Relaxed crystal structures

LuSbO4 (I41/a), relaxed in r2SCAN:
{"group": "I4_1/a", "origin": 2, "cell": {"a": 5.148, "c": 10.949}, "sites": [["Lu", "4a", 0, 0.25, 0.125], ["Sb", "4b", 0, 0.25, 0.625], ["O", "16f", 0.1857, 0.0062, 0.2857]]}

SnSiO4 (I41/a), relaxed in r2SCAN:
{"group": "I4_1/a", "origin": 2, "cell": {"a": 4.661, "c": 10.759}, "sites": [["Sn", "4a", 0, 0.25, 0.125], ["Si", "4b", 0, 0.25, 0.625], ["O", "16f", 0.1673, 0.0097, 0.2997]]}

LuAsO4 (I41/a), relaxed in PBE0:
{"group": "I4_1/a", "origin": 2, "cell": {"a": 4.94, "c": 11.065}, "sites": [["Lu", "4a", 0, 0.25, 0.125], ["As", "4b", 0, 0.25, 0.625], ["O", "16f", 0.1503, 0.0023, 0.2961]]}
